Relaxed surfaces of HfTi4N4 (I4/m)

Miller indices refer to the conventional cell with roughly a = 6.9 Å, c = 4.3 Å. A slab's termination, or an adsorbate's site, needn't be the most stable one. Unless it was free, the lattice is the bulk crystal's, which may come from another functional.

A (001) slab with H added as an adsorbate (1 H, 4 Hf, 16 N and 16 Ti atoms), relaxed in r2SCAN with the first 18 atoms held:
37
Lattice="6.8338 0 0 0 6.8338 0 0 0 21.331" pbc="T T F"
N 4.744 0.731 6.164
N 0.731 2.09 6.164
N 6.103 4.744 6.164
N 2.09 6.103 6.164
Hf 0 0 6.3
Ti 2.653 1.232 6.361
Ti 5.601 2.653 6.361
Ti 1.232 4.181 6.361
Ti 4.181 5.601 6.361
Ti 4.706 0.724 8.383
N 2.728 1.328 8.356
Ti 0.724 2.127 8.383
N 5.506 2.728 8.356
Hf 3.417 3.417 8.365
N 1.328 4.106 8.356
Ti 6.11 4.706 8.383
N 4.106 5.506 8.356
Ti 2.127 6.11 8.383
Hf 0 0 10.397
N 4.747 0.689 10.477
Ti 2.696 1.29 10.451
N 0.689 2.087 10.477
Ti 5.544 2.696 10.451
Ti 1.29 4.138 10.451
N 6.144 4.747 10.477
Ti 4.138 5.544 10.451
N 2.087 6.144 10.477
H 0 0 12.474
Ti 4.641 0.76 12.476
Ti 0.76 2.193 12.476
Ti 6.074 4.641 12.476
Ti 2.193 6.074 12.476
Hf 3.417 3.417 12.56
N 2.686 1.329 12.674
N 5.505 2.686 12.674
N 1.329 4.148 12.674
N 4.148 5.505 12.674

A (001) slab with S added as an adsorbate (4 Hf, 16 N, 1 S and 16 Ti atoms), relaxed in r2SCAN with the first 18 atoms held:
37
Lattice="6.8338 0 0 0 6.8338 0 0 0 21.331" pbc="T T F"
N 4.744 0.731 6.164
N 0.731 2.09 6.164
N 6.103 4.744 6.164
N 2.09 6.103 6.164
Hf 0 0 6.3
Ti 2.653 1.232 6.361
Ti 5.601 2.653 6.361
Ti 1.232 4.181 6.361
Ti 4.181 5.601 6.361
Ti 4.706 0.724 8.383
N 2.728 1.328 8.356
Ti 0.724 2.127 8.383
N 5.506 2.728 8.356
Hf 3.417 3.417 8.365
N 1.328 4.106 8.356
Ti 6.11 4.706 8.383
N 4.106 5.506 8.356
Ti 2.127 6.11 8.383
Ti 2.69 1.282 10.434
Ti 5.552 2.69 10.434
Ti 1.282 4.144 10.435
Ti 4.144 5.552 10.434
Hf 0 0 10.535
N 4.749 0.696 10.476
N 0.696 2.085 10.476
N 6.138 4.749 10.476
N 2.085 6.138 10.476
Ti 4.628 0.773 12.468
Ti 0.772 2.206 12.468
Hf 3.417 3.418 12.484
Ti 6.062 4.629 12.468
Ti 2.205 6.063 12.468
N 2.723 1.354 12.626
N 5.48 2.724 12.626
N 1.353 4.111 12.626
N 4.11 5.482 12.626
S -0.001 0.001 13.291

A (001) slab with H added as an adsorbate (1 H, 4 Hf, 16 N and 16 Ti atoms), relaxed in HSE06+D4 with the first 18 atoms held:
37
Lattice="6.8338 0 0 0 6.8338 0 0 0 21.331" pbc="T T F"
N 4.744 0.731 6.164
N 0.731 2.09 6.164
N 6.103 4.744 6.164
N 2.09 6.103 6.164
Hf 0 0 6.3
Ti 2.653 1.232 6.361
Ti 5.601 2.653 6.361
Ti 1.232 4.181 6.361
Ti 4.181 5.601 6.361
Ti 4.706 0.724 8.383
N 2.728 1.328 8.356
Ti 0.724 2.127 8.383
N 5.506 2.728 8.356
Hf 3.417 3.417 8.365
N 1.328 4.106 8.356
Ti 6.11 4.706 8.383
N 4.106 5.506 8.356
Ti 2.127 6.11 8.383
Hf 0 0 10.367
N 4.739 0.695 10.435
Ti 2.681 1.267 10.401
N 0.695 2.095 10.435
Ti 5.566 2.681 10.401
Ti 1.267 4.153 10.401
N 6.138 4.739 10.435
Ti 4.153 5.566 10.401
N 2.095 6.138 10.435
H 0 0 12.434
Ti 4.635 0.771 12.405
Ti 0.771 2.199 12.405
Hf 3.417 3.417 12.428
Ti 6.063 4.635 12.405
Ti 2.199 6.063 12.405
N 2.69 1.328 12.588
N 5.506 2.69 12.588
N 1.328 4.144 12.588
N 4.144 5.506 12.588

A (001) slab with S added as an adsorbate (4 Hf, 16 N, 1 S and 16 Ti atoms), relaxed in HSE06+D4 with the first 18 atoms held:
37
Lattice="6.8338 0 0 0 6.8338 0 0 0 21.331" pbc="T T F"
N 4.744 0.731 6.164
N 0.731 2.09 6.164
N 6.103 4.744 6.164
N 2.09 6.103 6.164
Hf 0 0 6.3
Ti 2.653 1.232 6.361
Ti 5.601 2.653 6.361
Ti 1.232 4.181 6.361
Ti 4.181 5.601 6.361
Ti 4.706 0.724 8.383
N 2.728 1.328 8.356
Ti 0.724 2.127 8.383
N 5.506 2.728 8.356
Hf 3.417 3.417 8.365
N 1.328 4.106 8.356
Ti 6.11 4.706 8.383
N 4.106 5.506 8.356
Ti 2.127 6.11 8.383
N 4.745 0.702 10.432
Ti 2.683 1.266 10.39
N 0.701 2.089 10.432
Ti 5.569 2.683 10.39
Ti 1.265 4.151 10.391
N 6.132 4.745 10.432
Ti 4.15 5.569 10.39
N 2.088 6.133 10.432
Hf 0 0 10.48
Ti 4.621 0.782 12.395
Ti 0.781 2.212 12.395
Hf 3.417 3.418 12.378
Ti 6.053 4.622 12.395
Ti 2.212 6.054 12.395
N 2.721 1.35 12.552
N 5.484 2.721 12.552
N 1.349 4.113 12.553
N 4.113 5.486 12.552
S -0.001 0.001 13.185

A (001) slab (4 Hf, 16 N and 16 Ti atoms), relaxed in RPBE:
36
Lattice="6.9023 0 0 0 6.9023 0 0 0 21.4057" pbc="T T F"
N 4.793 0.741 7.406
N 0.741 2.109 7.406
N 6.161 4.793 7.406
N 2.109 6.161 7.406
Hf 0 0 7.545
Ti 2.677 1.237 7.618
Ti 5.665 2.677 7.618
Ti 1.237 4.225 7.618
Ti 4.225 5.665 7.618
N 2.751 1.342 9.633
N 5.561 2.751 9.633
Hf 3.451 3.451 9.634
N 1.342 4.151 9.633
N 4.151 5.561 9.633
Ti 4.746 0.735 9.657
Ti 0.735 2.156 9.657
Ti 6.167 4.746 9.657
Ti 2.156 6.167 9.657
Ti 2.716 1.295 11.748
Ti 5.607 2.716 11.748
Ti 1.295 4.186 11.748
Ti 4.186 5.607 11.748
Hf 0 0 11.772
N 4.793 0.7 11.773
N 0.7 2.109 11.773
N 6.202 4.793 11.773
N 2.109 6.202 11.773
Ti 4.688 0.774 13.788
Ti 0.774 2.214 13.788
Ti 6.128 4.688 13.788
Ti 2.214 6.128 13.788
Hf 3.451 3.451 13.861
N 2.71 1.342 14
N 5.56 2.71 14
N 1.342 4.192 14
N 4.192 5.56 14

A (001) slab with H added as an adsorbate (1 H, 4 Hf, 16 N and 16 Ti atoms), relaxed in RPBE with the first 18 atoms held:
37
Lattice="6.9023 0 0 0 6.9023 0 0 0 21.4057" pbc="T T F"
N 4.793 0.741 6.156
N 0.741 2.109 6.156
N 6.161 4.793 6.156
N 2.109 6.161 6.156
Hf 0 0 6.295
Ti 2.677 1.237 6.368
Ti 5.665 2.677 6.368
Ti 1.237 4.225 6.368
Ti 4.225 5.665 6.368
Ti 4.746 0.735 8.407
N 2.751 1.342 8.383
Ti 0.735 2.156 8.407
N 5.561 2.751 8.383
Hf 3.451 3.451 8.384
N 1.342 4.151 8.383
Ti 6.167 4.746 8.407
N 4.151 5.561 8.383
Ti 2.156 6.167 8.407
Hf 0 0 10.464
N 4.793 0.702 10.524
Ti 2.718 1.296 10.501
N 0.702 2.109 10.524
Ti 5.607 2.718 10.501
Ti 1.295 4.184 10.501
N 6.201 4.793 10.524
Ti 4.184 5.607 10.501
N 2.109 6.201 10.524
Ti 4.683 0.77 12.54
Ti 0.77 2.219 12.54
Ti 6.132 4.682 12.54
Ti 2.22 6.133 12.54
Hf 3.451 3.452 12.635
H 0 6.901 12.563
N 2.714 1.345 12.757
N 5.558 2.713 12.757
N 1.344 4.189 12.758
N 4.189 5.558 12.757

A (001) slab with S added as an adsorbate (4 Hf, 16 N, 1 S and 16 Ti atoms), relaxed in RPBE with the first 18 atoms held:
37
Lattice="6.9023 0 0 0 6.9023 0 0 0 21.4057" pbc="T T F"
N 4.793 0.741 6.156
N 0.741 2.109 6.156
N 6.161 4.793 6.156
N 2.109 6.161 6.156
Hf 0 0 6.295
Ti 2.677 1.237 6.368
Ti 5.665 2.677 6.368
Ti 1.237 4.225 6.368
Ti 4.225 5.665 6.368
Ti 4.746 0.735 8.407
N 2.751 1.342 8.383
Ti 0.735 2.156 8.407
N 5.561 2.751 8.383
Hf 3.451 3.451 8.384
N 1.342 4.151 8.383
Ti 6.167 4.746 8.407
N 4.151 5.561 8.383
Ti 2.156 6.167 8.407
N 4.797 0.708 10.522
Ti 2.713 1.287 10.485
N 0.708 2.105 10.522
Ti 5.616 2.713 10.485
Ti 1.287 4.189 10.485
N 6.194 4.797 10.522
Ti 4.189 5.615 10.485
N 2.105 6.194 10.522
Hf 0 0 10.593
Ti 4.674 0.783 12.536
Ti 0.783 2.229 12.536
Ti 6.119 4.673 12.536
Ti 2.229 6.119 12.536
Hf 3.451 3.451 12.561
N 2.752 1.368 12.708
N 5.534 2.752 12.708
N 1.368 4.15 12.708
N 4.151 5.534 12.708
S 0 0 13.384

A (001) slab with N added as an adsorbate (4 Hf, 17 N and 16 Ti atoms), relaxed in RPBE with the first 18 atoms held:
37
Lattice="6.9023 0 0 0 6.9023 0 0 0 21.4057" pbc="T T F"
N 4.793 0.741 6.156
N 0.741 2.109 6.156
N 6.161 4.793 6.156
N 2.109 6.161 6.156
Hf 0 0 6.295
Ti 2.677 1.237 6.368
Ti 5.665 2.677 6.368
Ti 1.237 4.225 6.368
Ti 4.225 5.665 6.368
Ti 4.746 0.735 8.407
N 2.751 1.342 8.383
Ti 0.735 2.156 8.407
N 5.561 2.751 8.383
Hf 3.451 3.451 8.384
N 1.342 4.151 8.383
Ti 6.167 4.746 8.407
N 4.151 5.561 8.383
Ti 2.156 6.167 8.407
Hf 0 0 10.511
N 4.799 0.706 10.527
Ti 2.736 1.298 10.5
N 0.706 2.103 10.527
Ti 5.604 2.736 10.5
Ti 1.298 4.166 10.5
N 6.197 4.799 10.527
Ti 4.166 5.604 10.5
N 2.103 6.197 10.527
Ti 4.815 0.709 12.536
Ti 0.709 2.087 12.536
Ti 6.194 4.815 12.536
Ti 2.087 6.194 12.536
Hf 3.452 3.451 12.607
N 0 0 12.698
N 2.746 1.35 12.733
N 5.553 2.745 12.733
N 1.35 4.156 12.733
N 4.157 5.553 12.733

A (310) slab (4 Hf, 16 N and 16 Ti atoms), relaxed in RPBE:
36
Lattice="4.2705 0 0 2.1352 10.9134 0 0 0 21.793" pbc="T T F"
N 4.27 4.386 7.526
N 4.27 8.698 7.539
Hf 4.27 2.146 7.606
N 2.135 6.566 7.603
N 2.135 10.868 7.553
Ti 2.135 4.566 7.72
Ti 2.135 8.687 7.683
Ti 4.27 6.596 7.792
Ti 4.27 10.696 7.8
N 4.27 2.18 9.739
Ti 4.27 4.344 9.665
N 2.135 4.372 9.718
N 2.135 0.026 9.824
Ti 4.27 0.074 9.842
N 4.27 6.493 9.803
Ti 2.135 2.187 9.899
Ti 2.135 6.461 9.865
Hf 4.27 8.712 9.866
Hf 2.135 4.384 11.927
Ti 4.27 6.635 11.928
Ti 4.27 10.91 11.894
Ti 4.27 2.109 11.951
N 2.135 2.156 11.969
N 2.135 6.603 11.99
N 4.27 0.002 12.053
N 4.27 8.724 12.075
Ti 2.135 8.752 12.128
Ti 2.135 2.4 13.993
Ti 2.135 6.5 14.001
Ti 4.27 4.409 14.11
Ti 4.27 8.531 14.073
Hf 4.27 0.037 14.187
N 4.27 2.228 14.24
N 4.27 6.531 14.19
N 2.135 4.398 14.254
N 2.135 8.71 14.267

A (310) slab with N added as an adsorbate (8 Hf, 33 N and 32 Ti atoms), relaxed in RPBE with the first 36 atoms held:
73
Lattice="8.5409 0 0 2.1352 10.9134 0 0 0 21.793" pbc="T T F"
N 4.27 4.386 6.276
N 8.541 4.386 6.276
N 4.27 8.698 6.289
N 8.541 8.698 6.289
N 2.135 10.868 6.303
N 6.406 10.868 6.303
Hf 4.27 2.146 6.356
Hf 8.541 2.146 6.356
N 2.135 6.566 6.353
N 6.406 6.566 6.353
Ti 2.135 8.687 6.433
Ti 6.406 8.687 6.433
Ti 2.135 4.566 6.47
Ti 6.406 4.566 6.47
Ti 4.27 6.596 6.542
Ti 8.541 6.596 6.542
Ti 4.27 10.696 6.55
Ti 8.541 10.696 6.55
Ti 4.27 4.344 8.415
Ti 8.541 4.344 8.415
N 4.27 2.18 8.489
N 8.541 2.18 8.489
N 2.135 4.372 8.468
N 6.406 4.372 8.468
N 2.135 0.026 8.574
N 6.406 0.026 8.574
Ti 4.27 0.074 8.592
Ti 8.541 0.074 8.592
Ti 2.135 2.187 8.649
Ti 6.406 2.187 8.649
Ti 2.135 6.461 8.615
N 4.27 6.493 8.553
Ti 6.406 6.461 8.615
N 8.541 6.493 8.553
Hf 4.27 8.712 8.616
Hf 8.541 8.712 8.616
Ti 8.54 10.904 10.61
N 2.135 2.14 10.728
Ti 4.293 2.119 10.691
N 6.405 2.145 10.725
Ti 8.519 2.119 10.689
Hf 2.139 4.375 10.69
Hf 6.402 4.386 10.681
N 2.138 6.595 10.738
Ti 4.268 6.638 10.68
N 6.402 6.599 10.744
Ti 8.542 6.627 10.682
Ti 4.271 10.905 10.685
N 4.271 0.001 10.806
N 8.54 0.001 10.806
N 4.269 8.741 10.824
N 8.541 8.727 10.832
Ti 2.116 8.727 10.868
Ti 6.424 8.73 10.866
Ti 2.139 2.297 12.743
Ti 6.404 2.416 12.753
Ti 8.564 4.388 12.846
Ti 2.159 6.497 12.754
Ti 6.379 6.507 12.753
Ti 8.542 8.505 12.83
Ti 4.267 8.625 12.815
Hf 0.031 0.034 12.925
Hf 4.24 0.032 12.925
Ti 4.249 4.4 12.855
N 8.544 6.514 12.948
N 2.135 0.024 12.996
N 4.297 2.233 12.985
N 8.512 2.231 12.984
N 2.138 4.371 13.014
N 6.401 4.405 13.001
N 4.268 6.548 12.968
N 2.107 8.698 13.007
N 6.436 8.701 13.01

A (310) slab with H added as an adsorbate (1 H, 8 Hf, 32 N and 32 Ti atoms), relaxed in RPBE with the first 36 atoms held:
73
Lattice="8.5409 0 0 2.1352 10.9134 0 0 0 21.793" pbc="T T F"
N 4.27 4.386 6.276
N 8.541 4.386 6.276
N 4.27 8.698 6.289
N 8.541 8.698 6.289
N 2.135 10.868 6.303
N 6.406 10.868 6.303
Hf 4.27 2.146 6.356
Hf 8.541 2.146 6.356
N 2.135 6.566 6.353
N 6.406 6.566 6.353
Ti 2.135 8.687 6.433
Ti 6.406 8.687 6.433
Ti 2.135 4.566 6.47
Ti 6.406 4.566 6.47
Ti 4.27 6.596 6.542
Ti 8.541 6.596 6.542
Ti 4.27 10.696 6.55
Ti 8.541 10.696 6.55
Ti 4.27 4.344 8.415
Ti 8.541 4.344 8.415
N 4.27 2.18 8.489
N 8.541 2.18 8.489
N 2.135 4.372 8.468
N 6.406 4.372 8.468
N 2.135 0.026 8.574
N 6.406 0.026 8.574
Ti 4.27 0.074 8.592
Ti 8.541 0.074 8.592
Ti 2.135 2.187 8.649
Ti 6.406 2.187 8.649
Ti 2.135 6.461 8.615
N 4.27 6.493 8.553
Ti 6.406 6.461 8.615
N 8.541 6.493 8.553
Hf 4.27 8.712 8.616
Hf 8.541 8.712 8.616
Ti 4.27 10.906 10.633
Ti 8.54 10.901 10.641
Ti 4.274 2.102 10.703
N 6.405 2.134 10.742
Ti 8.537 2.102 10.703
N 2.136 2.165 10.705
Hf 2.136 4.395 10.673
Hf 6.406 4.372 10.684
N 2.133 6.608 10.742
Ti 4.273 6.622 10.669
N 6.407 6.597 10.741
Ti 8.538 6.643 10.676
N 0.014 0 10.827
N 4.257 0 10.826
N 4.271 8.713 10.821
N 8.54 8.739 10.838
Ti 6.4 8.749 10.881
Ti 2.141 8.751 10.884
Ti 2.136 2.428 12.714
Ti 6.406 2.377 12.764
Ti 2.134 6.504 12.753
Ti 6.405 6.494 12.75
Ti 4.272 8.514 12.843
Ti 8.539 8.551 12.832
Ti 4.27 4.407 12.869
Ti 8.541 4.405 12.856
N 8.539 6.54 12.941
Hf 0.221 0.023 12.968
Hf 4.049 0.02 12.968
N 4.254 2.221 12.988
N 8.556 2.226 12.985
N 2.132 4.424 13.004
N 6.408 4.378 13.007
N 4.272 6.508 12.956
N 2.127 8.691 13.004
N 6.412 8.684 13.001
H 4.273 10.245 13.837

A (310) slab with H added as an adsorbate (1 H, 8 Hf, 32 N and 32 Ti atoms), relaxed in RPBE with the first 36 atoms held:
73
Lattice="8.5409 0 0 2.1352 10.9134 0 0 0 21.793" pbc="T T F"
N 4.27 4.386 6.276
N 8.541 4.386 6.276
N 4.27 8.698 6.289
N 8.541 8.698 6.289
N 2.135 10.868 6.303
N 6.406 10.868 6.303
Hf 4.27 2.146 6.356
Hf 8.541 2.146 6.356
N 2.135 6.566 6.353
N 6.406 6.566 6.353
Ti 2.135 8.687 6.433
Ti 6.406 8.687 6.433
Ti 2.135 4.566 6.47
Ti 6.406 4.566 6.47
Ti 4.27 6.596 6.542
Ti 8.541 6.596 6.542
Ti 4.27 10.696 6.55
Ti 8.541 10.696 6.55
Ti 4.27 4.344 8.415
Ti 8.541 4.344 8.415
N 4.27 2.18 8.489
N 8.541 2.18 8.489
N 2.135 4.372 8.468
N 6.406 4.372 8.468
N 2.135 0.026 8.574
N 6.406 0.026 8.574
Ti 4.27 0.074 8.592
Ti 8.541 0.074 8.592
Ti 2.135 2.187 8.649
Ti 6.406 2.187 8.649
Ti 2.135 6.461 8.615
N 4.27 6.493 8.553
Ti 6.406 6.461 8.615
N 8.541 6.493 8.553
Hf 4.27 8.712 8.616
Hf 8.541 8.712 8.616
Ti 4.27 10.911 10.633
Ti 8.541 10.91 10.636
N 2.135 2.15 10.723
Ti 4.273 2.112 10.698
Ti 8.539 2.112 10.698
N 6.405 2.157 10.718
Hf 2.138 4.38 10.68
Hf 6.404 4.385 10.677
N 2.136 6.6 10.743
Ti 4.269 6.633 10.677
N 6.405 6.602 10.743
Ti 8.542 6.629 10.675
N 4.274 0.002 10.809
N 8.538 0.002 10.808
N 4.27 8.727 10.829
N 8.541 8.721 10.824
Ti 2.136 8.744 10.878
Ti 6.405 8.746 10.878
Ti 2.136 2.394 12.743
Ti 6.406 2.407 12.742
Ti 2.134 6.498 12.755
Ti 6.406 6.501 12.754
Ti 4.27 8.521 12.823
Ti 8.541 8.524 12.82
Hf 4.343 0.04 12.936
Hf 8.467 0.039 12.936
H 2.135 0.119 12.871
Ti 4.266 4.403 12.861
Ti 8.545 4.401 12.862
N 4.27 6.529 12.949
N 8.541 6.521 12.943
N 4.276 2.235 12.992
N 8.534 2.234 12.991
N 2.135 4.395 13.01
N 6.406 4.405 13.005
N 2.132 8.703 13.02
N 6.409 8.705 13.02

A (310) slab with H added as an adsorbate (1 H, 8 Hf, 32 N and 32 Ti atoms), relaxed in RPBE with the first 36 atoms held:
73
Lattice="8.5409 0 0 2.1352 10.9134 0 0 0 21.793" pbc="T T F"
N 4.27 4.386 6.276
N 8.541 4.386 6.276
N 4.27 8.698 6.289
N 8.541 8.698 6.289
N 2.135 10.868 6.303
N 6.406 10.868 6.303
Hf 4.27 2.146 6.356
Hf 8.541 2.146 6.356
N 2.135 6.566 6.353
N 6.406 6.566 6.353
Ti 2.135 8.687 6.433
Ti 6.406 8.687 6.433
Ti 2.135 4.566 6.47
Ti 6.406 4.566 6.47
Ti 4.27 6.596 6.542
Ti 8.541 6.596 6.542
Ti 4.27 10.696 6.55
Ti 8.541 10.696 6.55
Ti 4.27 4.344 8.415
Ti 8.541 4.344 8.415
N 4.27 2.18 8.489
N 8.541 2.18 8.489
N 2.135 4.372 8.468
N 6.406 4.372 8.468
N 2.135 0.026 8.574
N 6.406 0.026 8.574
Ti 4.27 0.074 8.592
Ti 8.541 0.074 8.592
Ti 2.135 2.187 8.649
Ti 6.406 2.187 8.649
Ti 2.135 6.461 8.615
N 4.27 6.493 8.553
Ti 6.406 6.461 8.615
N 8.541 6.493 8.553
Hf 4.27 8.712 8.616
Hf 8.541 8.712 8.616
Ti 4.27 2.067 10.726
Ti 8.542 2.101 10.696
N 2.14 2.154 10.721
N 6.401 2.153 10.72
Hf 2.136 4.383 10.677
Hf 6.406 4.381 10.677
N 2.135 6.6 10.74
Ti 4.273 6.637 10.677
N 6.405 6.604 10.737
Ti 8.538 6.638 10.679
Ti 4.299 10.906 10.656
Ti 8.512 10.906 10.657
N 0.001 0 10.804
N 4.274 8.726 10.826
N 8.538 8.726 10.826
N 6.406 10.909 10.805
Ti 2.136 8.754 10.878
Ti 6.406 8.786 10.896
Ti 2.135 2.404 12.739
Ti 6.406 2.403 12.74
Ti 6.405 6.488 12.746
Ti 2.135 6.497 12.753
Ti 4.271 8.518 12.824
Ti 8.54 8.518 12.823
Hf 8.544 0.036 12.923
Ti 4.271 4.412 12.863
Ti 8.54 4.404 12.85
N 4.27 6.523 12.942
N 8.541 6.525 12.938
N 4.269 2.239 12.956
N 8.542 2.222 12.984
N 2.137 4.397 12.997
N 6.404 4.395 13
N 2.135 8.708 13.015
N 6.405 8.694 12.994
Hf 4.27 0.039 13.165
H 4.314 0.005 15.073

A (310) slab with S added as an adsorbate (8 Hf, 32 N, 1 S and 32 Ti atoms), relaxed in RPBE with the first 36 atoms held:
73
Lattice="8.5409 0 0 2.1352 10.9134 0 0 0 21.793" pbc="T T F"
N 4.27 4.386 6.276
N 8.541 4.386 6.276
N 4.27 8.698 6.289
N 8.541 8.698 6.289
N 2.135 10.868 6.303
N 6.406 10.868 6.303
Hf 4.27 2.146 6.356
Hf 8.541 2.146 6.356
N 2.135 6.566 6.353
N 6.406 6.566 6.353
Ti 2.135 8.687 6.433
Ti 6.406 8.687 6.433
Ti 2.135 4.566 6.47
Ti 6.406 4.566 6.47
Ti 4.27 6.596 6.542
Ti 8.541 6.596 6.542
Ti 4.27 10.696 6.55
Ti 8.541 10.696 6.55
Ti 4.27 4.344 8.415
Ti 8.541 4.344 8.415
N 4.27 2.18 8.489
N 8.541 2.18 8.489
N 2.135 4.372 8.468
N 6.406 4.372 8.468
N 2.135 0.026 8.574
N 6.406 0.026 8.574
Ti 4.27 0.074 8.592
Ti 8.541 0.074 8.592
Ti 2.135 2.187 8.649
Ti 6.406 2.187 8.649
Ti 2.135 6.461 8.615
N 4.27 6.493 8.553
Ti 6.406 6.461 8.615
N 8.541 6.493 8.553
Hf 4.27 8.712 8.616
Hf 8.541 8.712 8.616
Ti 4.272 10.911 10.624
Ti 8.539 10.904 10.628
N 2.136 2.142 10.74
Ti 4.278 2.102 10.706
Ti 8.533 2.102 10.705
N 6.405 2.158 10.716
Hf 2.149 4.366 10.688
Hf 6.392 4.393 10.67
N 2.139 6.595 10.74
N 6.4 6.606 10.741
Ti 8.545 6.62 10.673
Ti 4.265 6.653 10.689
N 4.277 0.002 10.809
N 8.535 0.002 10.809
N 4.269 8.741 10.842
N 8.542 8.718 10.821
Ti 2.133 8.751 10.879
Ti 6.408 8.753 10.877
Ti 6.405 2.417 12.733
Ti 2.146 6.498 12.748
Ti 6.391 6.507 12.749
Ti 2.137 2.334 12.805
Ti 8.547 4.391 12.838
Ti 8.541 8.503 12.814
Ti 4.264 4.394 12.866
N 8.543 6.508 12.93
Ti 4.269 8.586 12.87
Hf 4.322 0.036 12.974
Hf 8.489 0.034 12.972
N 4.309 2.247 12.962
N 8.499 2.239 12.958
N 2.139 4.364 13.014
N 6.399 4.412 12.998
N 4.267 6.556 12.954
N 2.095 8.68 12.995
N 6.444 8.687 12.997
S 2.134 0.03 14.334

A (001) slab with F added as an adsorbate (1 F, 4 Hf, 16 N and 16 Ti atoms), relaxed in r2SCAN with the first 18 atoms held:
37
Lattice="6.8338 0 0 0 6.8338 0 0 0 21.331" pbc="T T F"
N 4.744 0.731 6.164
N 0.731 2.09 6.164
N 6.103 4.744 6.164
N 2.09 6.103 6.164
Hf 0 0 6.3
Ti 2.653 1.232 6.361
Ti 5.601 2.653 6.361
Ti 1.232 4.181 6.361
Ti 4.181 5.601 6.361
Ti 4.706 0.724 8.383
N 2.728 1.328 8.356
Ti 0.724 2.127 8.383
N 5.506 2.728 8.356
Hf 3.417 3.417 8.365
N 1.328 4.106 8.356
Ti 6.11 4.706 8.383
N 4.106 5.506 8.356
Ti 2.127 6.11 8.383
Ti 2.682 1.291 10.45
Ti 5.543 2.682 10.45
Ti 1.291 4.151 10.45
Ti 4.151 5.543 10.45
Hf 0 0 10.455
N 4.737 0.703 10.48
N 0.703 2.097 10.48
N 6.131 4.737 10.48
N 2.097 6.131 10.48
Ti 4.644 0.763 12.461
Ti 0.763 2.189 12.461
Ti 6.071 4.645 12.461
Ti 2.189 6.071 12.461
N 2.684 1.331 12.642
N 5.503 2.685 12.642
N 1.33 4.149 12.642
N 4.149 5.503 12.642
Hf 3.416 3.417 12.992
F 3.416 3.418 14.911

A (001) slab with F added as an adsorbate (1 F, 4 Hf, 16 N and 16 Ti atoms), relaxed in r2SCAN with the first 18 atoms held:
37
Lattice="6.8338 0 0 0 6.8338 0 0 0 21.331" pbc="T T F"
N 4.744 0.731 6.164
N 0.731 2.09 6.164
N 6.103 4.744 6.164
N 2.09 6.103 6.164
Hf 0 0 6.3
Ti 2.653 1.232 6.361
Ti 5.601 2.653 6.361
Ti 1.232 4.181 6.361
Ti 4.181 5.601 6.361
Ti 4.706 0.724 8.383
N 2.728 1.328 8.356
Ti 0.724 2.127 8.383
N 5.506 2.728 8.356
Hf 3.417 3.417 8.365
N 1.328 4.106 8.356
Ti 6.11 4.706 8.383
N 4.106 5.506 8.356
Ti 2.127 6.11 8.383
Ti 2.69 1.262 10.44
Ti 5.555 2.692 10.446
Ti 1.298 4.165 10.436
N 4.754 0.692 10.469
N 0.701 2.095 10.475
N 6.147 4.749 10.476
Ti 4.138 5.554 10.453
N 2.092 6.142 10.513
Hf 0.021 6.828 10.499
Ti 4.649 0.772 12.456
Ti 0.77 2.19 12.457
Hf 3.425 3.441 12.499
Ti 6.074 4.643 12.468
N 2.713 1.372 12.602
N 1.325 4.11 12.611
N 5.516 2.687 12.657
N 4.158 5.527 12.67
Ti 2.166 6.103 12.701
F 1.678 6.272 14.454

A (310) slab with F added as an adsorbate (1 F, 8 Hf, 32 N and 32 Ti atoms), relaxed in r2SCAN with the first 36 atoms held:
73
Lattice="8.4413 0 0 2.1103 10.8052 0 0 0 21.7086" pbc="T T F"
Hf 4.221 2.122 6.336
Hf 8.441 2.122 6.336
N 4.221 4.344 6.279
N 8.441 4.344 6.279
N 4.221 8.61 6.282
N 8.441 8.61 6.282
N 2.11 10.756 6.307
N 6.331 10.756 6.307
N 2.11 6.498 6.354
N 6.331 6.498 6.354
Ti 2.11 8.602 6.417
Ti 6.331 8.602 6.417
Ti 2.11 4.512 6.455
Ti 6.331 4.512 6.455
Ti 4.221 6.528 6.525
Ti 8.441 6.528 6.525
Ti 4.221 10.591 6.535
Ti 8.441 10.591 6.535
N 2.11 4.328 8.433
Ti 4.221 4.299 8.395
N 6.331 4.328 8.433
Ti 8.441 4.299 8.395
N 2.11 0.03 8.545
N 6.331 0.03 8.545
N 4.221 2.154 8.454
N 8.441 2.154 8.454
N 4.221 6.426 8.516
N 8.441 6.426 8.516
Ti 4.221 0.063 8.56
Ti 8.441 0.063 8.56
Ti 2.11 2.16 8.61
Ti 6.331 2.16 8.61
Ti 2.11 6.404 8.585
Ti 6.331 6.404 8.585
Hf 4.221 8.627 8.585
Hf 8.441 8.627 8.585
Ti 6.367 0 10.611
Ti 4.222 2.093 10.641
Hf 2.113 4.338 10.622
Hf 6.331 4.34 10.621
Ti 4.217 6.569 10.623
Ti 8.445 6.567 10.62
Ti 4.185 10.804 10.611
N 2.105 2.128 10.662
N 6.337 2.129 10.662
Ti 8.442 2.066 10.67
N 2.11 6.545 10.689
N 6.331 6.539 10.69
N 0 0.006 10.767
N 4.221 0.005 10.751
N 4.217 8.644 10.776
N 8.446 8.642 10.776
Ti 2.111 8.697 10.827
Ti 6.332 8.671 10.808
Ti 2.112 2.387 12.664
Ti 6.33 2.389 12.663
Ti 2.109 6.429 12.68
Ti 6.332 6.439 12.682
Ti 4.222 8.439 12.746
Ti 8.44 8.439 12.747
Hf 4.224 0.04 12.847
Ti 4.219 4.364 12.773
Ti 8.443 4.372 12.798
N 4.222 2.208 12.894
N 8.441 2.226 12.859
N 2.108 4.358 12.923
N 6.334 4.36 12.919
N 4.221 6.465 12.852
N 8.442 6.462 12.856
N 2.11 8.608 12.902
N 6.331 8.622 12.925
Hf 8.439 0.041 13.142
F 8.442 0.039 15.067
